Relaxed structures from a DFT study of these cases:
- an O vacancy near the interface of amorphous HfO2 on amorphous InGa3Zn2O8
- an O vacancy with added F near the interface of amorphous HfO2 on amorphous InGa3Zn2O8

They can include metastable forms and reference structures, such as a clean host or a free molecule. Learned potentials proposed many of the starting structures, and made any amorphous part.

A periodic cell (FGa30Hf40In10O159Zn20, charge +1), relaxed in r2SCAN:
260
Lattice="11 0 0 0 11 0 0 0 25.96" pbc="T T T"
O 6.301 8.397 0.011
Ga 0.879 4.848 0.2
O 0.63 1.324 0.361
Ga 1.824 9.353 0.547
O 4.522 5.743 0.738
O 4.278 10.987 0.658
O 0.564 8.036 0.811
O 10.284 5.831 0.949
O 3.46 8.458 0.913
Zn 4.772 1.887 0.982
In 9.735 2.438 1.079
O 7.707 9.959 1.336
Zn 7.286 0.854 1.716
O 1.842 5.505 1.692
O 7.189 5.869 1.711
Zn 7.094 7.971 1.787
In 9.798 9.821 1.827
O 1.046 10.363 1.93
Ga 1.407 1.294 2.112
O 6.226 2.618 2.136
Zn 5.721 4.574 2.08
Ga 4.505 9.769 2.088
O 3.162 2.023 2.171
Ga 0.517 6.777 2.274
O 9.058 7.784 2.326
O 0.6 3.033 2.369
O 9.349 0.866 2.466
O 8.907 3.724 2.545
Ga 8.909 5.608 2.52
In 3.473 6.762 2.466
Zn 2.644 3.835 2.7
O 5.236 8.074 2.856
O 5.773 0.055 2.973
O 1.714 7.86 3.166
O 4.252 4.891 3.38
O 3.354 10.159 3.482
Zn 7.565 2.865 3.611
O 10.6 5.797 3.562
Zn 4.059 1.008 3.691
Ga 1.512 9.669 3.727
Ga 0.177 4.068 3.871
O 10.317 9.647 3.989
O 1.184 0.757 4.055
O 8.184 6.055 4.28
Ga 6.756 10.644 4.45
In 10.096 0.805 4.494
In 9.073 7.951 4.478
O 1.907 4.253 4.572
Ga 5.461 7.88 4.702
O 7.112 8.88 4.683
O 8.029 0.967 4.924
O 3.467 6.883 4.869
O 10.243 2.968 5.014
O 6.619 3.556 5.086
Ga 3.475 5.037 5.166
O 3.698 1.963 5.26
Ga 7.215 5.193 5.528
O 1.629 9.336 5.596
O 5.889 6.43 5.707
O 5.88 0.225 5.964
In 1.917 1.24 6.006
Zn 5.077 2.897 6.143
Ga 2.753 8.021 6.099
O 4.574 8.677 6.335
O 9.732 7.911 6.45
O 10.827 0.345 6.551
Ga 7.466 1.09 6.747
Zn 0.004 9.338 6.655
Ga 10.466 3.393 6.779
O 4.103 4.525 6.85
Ga 4.738 10.369 7.088
O 1.089 2.677 7.29
O 10.514 5.141 7.285
O 7.907 5.212 7.27
O 3.043 0.025 7.401
Zn 5.64 7.218 7.403
O 6.323 2.32 7.541
O 9.118 2.307 7.555
Ga 9.118 6.618 7.602
O 2.053 7.421 7.693
O 8.329 10.755 7.782
Ga 9.948 0.623 8.221
Zn 0.922 5.892 8.235
O 7.385 7.643 8.24
In 7.722 3.591 8.61
O 0.385 9.846 8.643
O 5.777 10.391 8.594
Ga 4.205 4.647 8.782
Ga 7.444 9.425 8.846
O 4.57 6.606 8.906
Ga 2.197 10.336 8.893
Zn 1.738 2.653 9.015
Zn 5.492 1.471 9.124
O 3.772 2.856 9.133
O 10.203 6.92 9.183
Ga 2.847 7.384 9.428
O 2.354 5.465 9.575
O 3.471 9.166 9.558
O 6.061 4.562 9.706
O 1.953 0.773 9.975
O 7.214 1.984 9.983
Ga 10.715 8.72 9.999
O 9.941 1.024 10.065
O 8.939 9.344 10.115
In 6.377 6.645 10.156
O 8.872 4.164 10.403
O 6.428 8.841 10.496
Ga 9.565 5.878 10.637
O 1.335 7.865 10.573
O 1.102 3.148 10.748
Ga 4.862 9.879 10.676
O 4.88 0.705 10.773
Ga 8.313 0.926 10.991
In 3.348 2.008 11.138
Zn 0.522 0.499 11.207
O 8.176 6.867 11.19
Zn 7.154 3.483 11.344
Ga 1.804 4.821 11.371
O 3.515 4.043 11.653
O 10.971 5.354 11.664
Ga 7.967 8.81 11.685
O 0.079 9.639 11.836
O 5.223 6.667 11.894
In 10.243 3.132 12.012
O 7.747 10.691 12.215
O 4.477 9.374 12.392
O 8.226 2.17 12.453
Ga 4.574 5.163 12.525
Ga 1.14 8.077 12.466
O 2.134 6.358 12.764
O 2.852 1.041 12.889
O 0.012 1.337 12.912
F 6.01 3.936 12.888
Zn 5.703 8.105 13.198
O 1.256 3.786 13.326
O 10.599 7.448 13.387
O 7.607 8.265 13.385
Zn 10.294 10.42 13.437
Zn 3.399 10.279 13.597
O 9.617 4.24 13.725
Hf 0.184 5.539 13.833
O 2.103 8.661 14.032
Hf 7.4 0.862 14.065
Hf 1.71 2.069 14.126
O 4.246 5.287 14.32
Zn 8.979 7.57 14.542
Hf 3.122 6.978 14.689
O 8.829 10.699 14.734
O 5.704 1.945 14.848
O 4.904 7.919 14.954
O 0.299 10.556 15.087
O 6.128 10.513 15.211
O 8.526 2.146 15.287
Hf 5.195 3.818 15.314
O 1.595 5.74 15.306
O 3.041 10.831 15.423
O 3.141 2.876 15.47
O 6.973 4.85 15.537
O 9.969 5.933 15.562
Hf 8.845 4.157 15.669
O 0.649 1.945 15.831
Hf 9.946 0.833 16.087
O 7.985 7.847 16.176
Hf 1.502 9.445 16.17
Hf 4.714 0.602 16.273
Hf 6.181 8.763 16.375
O 2.677 7.705 16.578
O 10.93 8.073 16.756
O 10.928 4.046 16.953
Hf 0.568 6.135 17.022
Hf 1.855 2.988 17.191
O 5.18 4.038 17.239
O 4.754 9.823 17.49
O 9.998 10.39 17.533
O 8.386 4.323 17.644
O 5.457 7.231 17.601
O 6.036 1.217 17.691
Hf 9.084 8.497 17.808
O 3.495 1.789 17.859
O 9.533 1.847 17.864
Hf 6.773 5.61 17.877
O 2.095 10.1 17.906
O 2.116 4.862 17.974
O 7.362 9.632 17.983
Hf 3.631 8.111 18.417
O 1.042 1.783 18.636
O 8.164 6.839 18.724
Hf 10.032 3.659 18.831
Hf 5.257 2.794 18.889
O 10.708 5.771 18.864
O 1.66 7.567 19.036
Hf 10.152 0.477 19.246
Hf 6.547 0.023 19.332
Hf 2.688 0.485 19.342
O 6.098 4.735 19.506
O 3.823 6.434 19.637
O 10.094 8.406 19.585
O 6.962 2.102 19.857
Hf 1.774 5.659 19.901
O 4.668 0.947 20.001
O 3.442 9.453 20.022
O 8.825 4.516 20.201
O 0.809 10.756 20.195
O 8.451 10.823 20.151
O 0.716 3.938 20.281
Hf 9.436 6.468 20.448
O 9.866 2.116 20.462
O 4.152 3.441 20.458
Hf 0.889 8.758 20.556
O 6.207 9.795 20.979
O 2.37 1.607 21.139
Hf 4.723 5.334 21.193
Hf 7.636 3.297 21.329
O 0.386 6.765 21.281
O 8.077 7.686 21.349
Hf 0.572 2.351 21.513
O 2.652 5.594 21.732
Hf 4.406 9.058 21.855
Hf 8.157 9.627 21.85
Hf 4.201 2.024 22.045
O 6.617 4.908 22.023
O 5.307 7.193 22.001
O 10.302 9.463 21.968
O 2.312 8.433 22.09
O 9.111 5.654 22.436
O 6.22 2.157 22.52
O 4.228 10.969 22.522
O 4.228 3.99 22.918
O 8.698 2.819 22.977
Hf 7.246 6.672 22.954
O 0.473 3.504 23.125
Hf 1.65 6.765 23.076
O 0.441 0.953 23.219
O 7.238 8.706 23.517
O 8.708 10.765 23.517
Hf 10.708 10.17 23.777
Hf 9.647 4.401 23.907
O 3.174 1.717 24.025
O 0.358 8.207 23.969
O 4.287 8.922 24.011
Hf 7.104 2.199 24.417
O 3.119 6.368 24.402
O 0.33 5.793 24.513
O 5.81 5.974 24.477
Hf 3.928 10.857 24.557
O 6.073 0.305 24.686
Hf 1.267 2.193 24.655
O 8.522 6.518 24.71
Hf 4.147 4.491 24.808
O 1.915 10.286 24.94
O 8.041 3.908 25.113
Hf 7.515 9.973 25.167
O 5.423 3.003 25.406
Hf 10.214 7.358 25.397
Hf 4.649 7.465 25.363
O 10.688 3.498 25.529
O 2.339 3.826 25.482
O 9.629 9.412 25.526
Zn 7.212 5.483 25.816
O 8.209 1.253 25.887

A periodic cell (FGa30Hf40In10O159Zn20, net moment 1 μB), relaxed in r2SCAN:
260
Lattice="11 0 0 0 11 0 0 0 25.96" pbc="T T T"
O 6.317 8.384 0.003
Ga 0.88 4.841 0.206
O 0.637 1.319 0.354
Ga 1.832 9.341 0.545
O 4.282 10.983 0.65
O 4.526 5.736 0.724
O 0.604 7.994 0.779
O 10.285 5.819 0.945
O 3.473 8.455 0.906
Zn 4.777 1.882 0.99
In 9.735 2.438 1.082
O 7.703 9.959 1.331
Zn 7.291 0.854 1.723
O 1.848 5.496 1.691
O 7.191 5.87 1.71
Zn 7.099 7.971 1.795
In 9.795 9.827 1.833
O 1.038 10.349 1.915
Ga 1.406 1.288 2.112
O 6.236 2.611 2.129
Zn 5.739 4.566 2.108
Ga 4.51 9.768 2.088
O 3.162 2.019 2.163
Ga 0.52 6.77 2.27
O 9.075 7.785 2.31
O 0.595 3.032 2.359
O 9.346 0.867 2.464
O 8.896 3.718 2.54
Ga 8.909 5.6 2.524
In 3.476 6.761 2.473
Zn 2.655 3.829 2.702
O 5.242 8.072 2.85
O 5.77 0.052 2.971
O 1.711 7.86 3.155
O 4.257 4.893 3.374
O 3.346 10.157 3.466
Zn 7.58 2.834 3.628
O 10.601 5.79 3.557
Zn 4.054 1.001 3.695
Ga 1.505 9.667 3.727
Ga 0.185 4.063 3.873
O 1.187 0.756 4.04
O 10.325 9.648 3.983
O 8.18 6.061 4.27
In 10.099 0.804 4.503
In 9.083 7.951 4.478
Ga 6.758 10.649 4.452
O 1.915 4.252 4.561
Ga 5.47 7.887 4.703
O 7.122 8.883 4.665
O 8.024 0.986 4.914
O 3.462 6.883 4.864
O 10.241 2.97 5.013
O 6.602 3.568 5.065
Ga 3.481 5.038 5.169
O 3.701 1.964 5.256
Ga 7.215 5.194 5.524
O 1.633 9.334 5.594
O 5.889 6.432 5.704
O 5.891 0.219 5.973
In 1.92 1.238 6.011
Zn 5.08 2.899 6.145
Ga 2.759 8.021 6.104
O 4.58 8.677 6.334
O 9.738 7.916 6.45
O 10.835 0.349 6.551
Zn 0.011 9.342 6.664
Ga 7.476 1.094 6.753
Ga 10.47 3.396 6.782
O 4.102 4.524 6.854
Ga 4.744 10.366 7.098
O 1.101 2.694 7.286
O 7.902 5.214 7.267
O 10.515 5.151 7.271
O 3.048 0.025 7.408
Zn 5.647 7.215 7.408
O 6.327 2.325 7.541
O 9.126 2.308 7.561
Ga 9.122 6.618 7.6
O 2.058 7.426 7.701
O 8.338 10.757 7.788
Ga 9.958 0.625 8.233
Zn 0.93 5.888 8.227
O 7.391 7.645 8.249
In 7.727 3.595 8.614
O 5.78 10.391 8.608
O 0.385 9.853 8.653
Ga 4.204 4.642 8.787
O 4.577 6.601 8.915
Ga 7.452 9.428 8.854
Ga 2.202 10.335 8.901
Zn 1.737 2.643 9.019
Zn 5.492 1.467 9.126
O 3.776 2.848 9.141
O 10.21 6.919 9.186
Ga 2.854 7.383 9.437
O 2.356 5.463 9.581
O 3.477 9.166 9.571
O 6.066 4.552 9.739
O 1.961 0.769 9.993
O 7.217 1.977 9.982
Ga 10.718 8.713 10
O 9.939 1.035 10.088
O 8.945 9.347 10.13
In 6.388 6.642 10.162
O 8.878 4.158 10.423
O 6.435 8.838 10.512
Ga 9.571 5.877 10.636
O 1.339 7.869 10.586
Ga 4.869 9.879 10.682
O 4.901 0.705 10.797
O 1.097 3.144 10.755
Ga 8.302 0.918 10.999
In 3.359 2.002 11.143
Zn 0.518 0.497 11.215
O 8.188 6.867 11.207
Zn 7.129 3.479 11.341
Ga 1.802 4.817 11.365
O 3.511 4.04 11.665
O 10.98 5.363 11.673
Ga 7.975 8.803 11.697
O 5.237 6.663 11.909
O 0.085 9.643 11.856
In 10.227 3.127 11.992
O 7.759 10.684 12.236
O 4.475 9.371 12.402
O 8.196 2.168 12.468
Ga 4.576 5.16 12.527
Ga 1.142 8.082 12.474
O 2.139 6.368 12.781
O 2.859 1.046 12.907
O 0.009 1.346 12.929
F 5.999 3.924 12.925
Zn 5.705 8.105 13.203
O 1.27 3.795 13.334
O 10.607 7.45 13.409
O 7.607 8.265 13.402
Zn 10.287 10.421 13.444
Zn 3.397 10.281 13.599
O 9.625 4.231 13.728
Hf 0.189 5.535 13.833
Hf 7.402 0.862 14.067
Hf 1.699 2.075 14.119
O 2.104 8.665 14.051
O 4.243 5.285 14.326
Zn 8.983 7.569 14.545
Hf 3.122 6.974 14.691
O 8.828 10.699 14.749
O 5.705 1.936 14.857
O 4.905 7.913 14.963
O 0.296 10.55 15.099
O 6.127 10.506 15.22
O 8.53 2.146 15.296
Hf 5.192 3.812 15.308
O 1.598 5.734 15.313
O 3.049 10.818 15.437
O 3.147 2.871 15.479
O 6.972 4.852 15.545
O 9.973 5.927 15.57
Hf 8.844 4.157 15.664
O 0.655 1.939 15.837
Hf 9.949 0.831 16.092
O 7.987 7.84 16.184
Hf 1.508 9.441 16.168
Hf 4.718 0.598 16.276
Hf 6.182 8.758 16.377
O 2.676 7.696 16.588
O 10.932 8.069 16.762
O 10.936 4.04 16.958
Hf 0.573 6.132 17.023
Hf 1.861 2.982 17.192
O 5.186 4.028 17.237
O 4.76 9.816 17.503
O 9.997 10.387 17.541
O 8.392 4.317 17.643
O 5.46 7.224 17.607
O 6.041 1.209 17.695
Hf 9.087 8.491 17.81
O 3.499 1.784 17.867
O 9.534 1.841 17.872
Hf 6.776 5.602 17.871
O 2.1 10.091 17.911
O 2.123 4.856 17.978
O 7.365 9.625 17.99
Hf 3.635 8.107 18.418
O 1.045 1.774 18.639
O 8.168 6.831 18.724
Hf 10.036 3.653 18.829
Hf 5.262 2.789 18.889
O 10.713 5.766 18.866
O 1.662 7.563 19.04
Hf 6.549 0.016 19.335
Hf 2.692 0.478 19.345
Hf 10.157 0.471 19.252
O 6.098 4.732 19.501
O 3.825 6.43 19.641
O 10.097 8.401 19.587
O 6.967 2.097 19.858
Hf 1.777 5.654 19.902
O 4.673 0.94 20.004
O 3.442 9.447 20.027
O 8.826 4.508 20.196
O 0.814 10.75 20.199
O 8.454 10.819 20.155
O 0.719 3.931 20.279
Hf 9.44 6.46 20.446
O 9.867 2.111 20.468
O 4.156 3.435 20.459
Hf 0.894 8.751 20.56
O 6.212 9.788 20.984
O 2.374 1.605 21.14
Hf 4.726 5.327 21.195
Hf 7.644 3.289 21.331
O 0.388 6.758 21.281
O 8.082 7.679 21.346
Hf 0.575 2.348 21.515
O 2.653 5.585 21.732
Hf 4.409 9.051 21.859
Hf 8.165 9.619 21.853
Hf 4.204 2.019 22.049
O 6.622 4.899 22.019
O 5.314 7.186 21.999
O 10.309 9.461 21.966
O 2.314 8.424 22.093
O 9.115 5.642 22.427
O 6.224 2.148 22.515
O 4.227 10.963 22.519
O 4.234 3.987 22.919
O 8.7 2.816 22.982
Hf 7.253 6.662 22.954
O 0.473 3.502 23.122
Hf 1.651 6.754 23.08
O 0.445 0.948 23.216
O 7.256 8.693 23.519
O 8.717 10.758 23.516
Hf 10.717 10.162 23.78
Hf 9.643 4.403 23.917
O 3.175 1.71 24.021
O 0.349 8.194 23.959
O 4.296 8.916 24.009
Hf 7.105 2.189 24.418
O 3.128 6.366 24.393
O 0.333 5.785 24.511
O 5.82 5.967 24.47
Hf 3.928 10.849 24.556
O 6.075 0.294 24.674
Hf 1.269 2.192 24.654
O 8.535 6.484 24.701
Hf 4.152 4.487 24.815
O 1.915 10.269 24.93
O 8.042 3.894 25.123
Hf 7.521 9.972 25.17
O 5.424 2.991 25.397
Hf 10.216 7.353 25.401
Hf 4.659 7.459 25.367
O 10.689 3.49 25.525
O 2.34 3.824 25.474
O 9.638 9.403 25.527
Zn 7.21 5.471 25.82
O 8.212 1.236 25.875

A periodic cell (FGa30Hf40In10O159Zn20, net moment 1 μB), relaxed in r2SCAN:
260
Lattice="11 0 0 0 11 0 0 0 25.96" pbc="T T T"
O 6.3 8.378 0.001
Ga 0.856 4.849 0.197
O 0.628 1.331 0.358
Ga 1.816 9.344 0.537
O 4.27 10.98 0.65
O 4.516 5.735 0.712
O 0.575 8.006 0.784
O 10.263 5.822 0.949
O 3.455 8.449 0.906
Zn 4.764 1.882 0.979
In 9.735 2.429 1.085
O 7.681 9.963 1.324
Zn 7.276 0.853 1.717
O 1.83 5.495 1.683
O 7.176 5.857 1.703
Zn 7.079 7.963 1.794
In 9.774 9.819 1.831
O 1.023 10.347 1.91
Ga 1.397 1.279 2.116
O 6.221 2.598 2.126
Zn 5.727 4.556 2.099
Ga 4.495 9.756 2.086
O 3.151 2.014 2.162
Ga 0.505 6.764 2.269
O 9.048 7.782 2.308
O 0.587 3.023 2.372
O 9.335 0.856 2.469
O 8.884 3.707 2.536
Ga 8.893 5.588 2.516
In 3.466 6.75 2.466
Zn 2.633 3.825 2.698
O 5.229 8.057 2.858
O 5.758 0.034 2.975
O 1.7 7.844 3.161
O 4.247 4.878 3.367
O 3.327 10.148 3.46
Zn 7.571 2.819 3.621
O 10.584 5.782 3.558
Zn 4.051 0.99 3.682
Ga 1.488 9.651 3.722
Ga 0.172 4.054 3.886
O 1.17 0.731 4.042
O 10.322 9.623 3.98
O 8.159 6.043 4.264
In 10.087 0.778 4.511
In 9.085 7.923 4.482
Ga 6.745 10.611 4.45
O 1.905 4.258 4.56
Ga 5.47 7.844 4.712
O 7.118 8.848 4.668
O 8.013 0.944 4.921
O 3.466 6.865 4.866
O 10.235 2.941 5.015
O 6.597 3.538 5.062
Ga 3.483 5.016 5.17
O 3.691 1.924 5.258
Ga 7.217 5.161 5.527
O 1.64 9.33 5.601
O 5.882 6.391 5.722
O 5.88 0.171 5.98
In 1.927 1.147 6.005
Zn 5.08 2.851 6.138
Ga 2.771 8.013 6.103
O 4.592 8.633 6.357
O 9.749 7.874 6.456
O 10.82 0.292 6.568
Zn 0.023 9.294 6.697
Ga 7.456 1.04 6.755
Ga 10.493 3.344 6.787
O 4.098 4.471 6.854
Ga 4.763 10.315 7.128
O 10.509 5.108 7.242
O 1.126 2.629 7.264
O 7.906 5.177 7.266
Zn 5.66 7.157 7.439
O 3.067 10.98 7.438
O 6.324 2.282 7.539
O 9.129 2.273 7.558
Ga 9.114 6.588 7.615
O 2.075 7.412 7.704
O 8.32 10.701 7.789
Zn 0.945 5.864 8.126
Ga 9.92 0.596 8.223
O 7.403 7.594 8.268
In 7.736 3.557 8.609
O 5.792 10.348 8.643
O 0.436 9.779 8.685
Ga 4.214 4.57 8.78
O 4.574 6.54 8.941
Ga 7.471 9.367 8.886
Ga 2.24 10.258 8.929
Zn 1.823 2.442 8.973
Zn 5.495 1.415 9.141
O 3.804 2.766 9.19
O 10.239 6.872 9.188
Ga 2.866 7.32 9.444
O 2.336 5.365 9.479
O 3.516 9.099 9.598
O 6.064 4.503 9.698
O 2.047 0.689 10.044
O 7.213 1.956 9.976
Ga 10.763 8.65 10.033
O 9.885 0.945 10.067
In 6.358 6.566 10.243
O 8.981 9.263 10.152
O 8.862 4.149 10.44
O 6.463 8.781 10.545
O 0.888 2.987 10.595
Ga 9.601 5.851 10.647
O 1.392 7.79 10.638
Ga 4.894 9.817 10.723
O 4.982 0.648 10.863
Ga 8.267 0.897 11.023
Zn 0.493 0.478 11.139
Ga 1.686 4.554 11.102
In 3.435 1.91 11.245
O 8.195 6.804 11.232
Zn 7.018 3.468 11.329
O 3.424 4.015 11.596
O 0.073 5.342 11.641
Ga 8.015 8.742 11.721
O 5.166 6.623 11.943
O 0.148 9.615 11.884
In 10.113 3.113 11.976
O 7.811 10.636 12.27
O 4.508 9.324 12.444
O 8.103 2.17 12.469
Ga 1.21 8.081 12.521
Ga 4.056 5.381 12.576
O 10.866 1.307 12.812
F 5.964 4.094 12.848
O 2.783 0.919 12.943
O 2.358 6.393 12.916
Zn 5.738 8.028 13.23
O 1.312 3.689 13.255
O 10.691 7.358 13.371
O 7.65 8.202 13.43
Zn 10.313 10.412 13.445
O 9.733 4.219 13.749
Zn 3.479 10.221 13.69
Hf 0.336 5.482 13.82
Hf 7.386 0.811 14.09
Hf 1.483 1.918 14.078
O 2.085 8.664 14.156
O 4.295 5.308 14.429
Zn 8.927 7.345 14.575
O 5.682 2.073 14.657
O 8.912 10.685 14.766
Hf 3.192 7.028 14.854
Hf 5.719 4.054 15.04
O 4.942 8.008 15.009
O 0.55 10.904 15.038
O 8.426 2.144 15.309
O 6.094 10.659 15.276
O 7.361 5.037 15.419
O 1.675 5.668 15.384
O 2.943 2.431 15.488
O 10.089 5.947 15.554
O 3.296 10.594 15.582
O 0.267 2.332 15.689
Hf 9.166 4.066 15.76
Hf 9.921 0.886 16.099
Hf 4.566 1.046 16.103
O 7.918 7.841 16.218
Hf 1.492 9.539 16.203
Hf 6.177 8.912 16.467
O 2.638 7.737 16.679
O 10.952 8.124 16.682
O 5.396 3.983 16.976
Hf 1.789 3.047 17.131
O 10.943 4.172 17.078
Hf 0.659 6.229 17.068
O 5.443 7.228 17.548
O 10.23 10.416 17.479
O 5.914 1.248 17.6
O 8.42 4.34 17.639
Hf 6.856 5.712 17.791
Hf 9.141 8.538 17.751
O 9.467 1.86 17.873
O 3.478 1.955 17.892
O 7.547 9.805 17.864
O 2.175 10.136 17.922
O 2.168 4.874 18.015
O 4.986 9.735 17.996
O 1.012 1.805 18.503
Hf 3.659 8.148 18.482
O 8.216 6.908 18.707
Hf 5.268 2.895 18.786
Hf 10.012 3.687 18.891
O 10.722 5.824 18.897
O 1.63 7.579 19.028
Hf 10.056 0.451 19.245
Hf 6.398 10.989 19.229
Hf 2.66 0.564 19.325
O 6.036 4.848 19.361
O 10.115 8.503 19.551
O 3.811 6.514 19.691
O 6.907 2.147 19.778
Hf 1.751 5.674 19.923
O 4.619 0.977 19.985
O 3.24 9.481 20.124
O 8.353 10.848 20.133
O 8.797 4.566 20.217
O 0.761 10.849 20.183
O 0.686 3.94 20.293
O 9.833 2.123 20.447
O 4.202 3.479 20.428
Hf 9.448 6.53 20.451
Hf 0.947 8.826 20.552
O 6.138 9.789 20.945
O 2.345 1.681 21.118
Hf 4.722 5.359 21.178
Hf 7.615 3.271 21.297
O 0.387 6.825 21.276
O 8.053 7.719 21.322
Hf 0.528 2.337 21.533
O 2.633 5.6 21.741
Hf 8.102 9.659 21.821
O 6.625 4.92 21.95
Hf 4.362 9.076 21.878
O 10.274 9.509 21.939
Hf 4.2 2.046 22.005
O 5.294 7.208 22.014
O 2.275 8.455 22.166
O 9.122 5.708 22.435
O 6.222 2.155 22.491
O 4.205 10.994 22.515
O 8.697 2.833 22.945
O 4.235 3.999 22.898
Hf 7.233 6.688 22.939
O 0.455 3.514 23.12
Hf 1.617 6.771 23.087
O 0.421 0.957 23.216
O 7.22 8.711 23.502
O 8.671 10.779 23.503
Hf 10.667 10.17 23.761
Hf 9.625 4.42 23.897
O 3.154 1.736 24.014
O 0.291 8.205 23.954
O 4.285 8.944 24.015
Hf 7.098 2.195 24.404
O 5.797 5.97 24.448
O 3.103 6.377 24.393
O 0.303 5.799 24.517
Hf 3.906 10.879 24.556
O 6.057 0.311 24.674
Hf 1.253 2.204 24.654
O 8.495 6.514 24.707
Hf 4.136 4.489 24.796
O 1.904 10.281 24.93
O 8.01 3.917 25.076
Hf 7.49 9.972 25.163
O 5.41 2.996 25.386
Hf 10.179 7.365 25.407
Hf 4.638 7.463 25.354
O 10.66 3.5 25.519
O 2.319 3.838 25.464
O 9.6 9.416 25.52
Zn 7.179 5.482 25.808
O 8.201 1.26 25.873
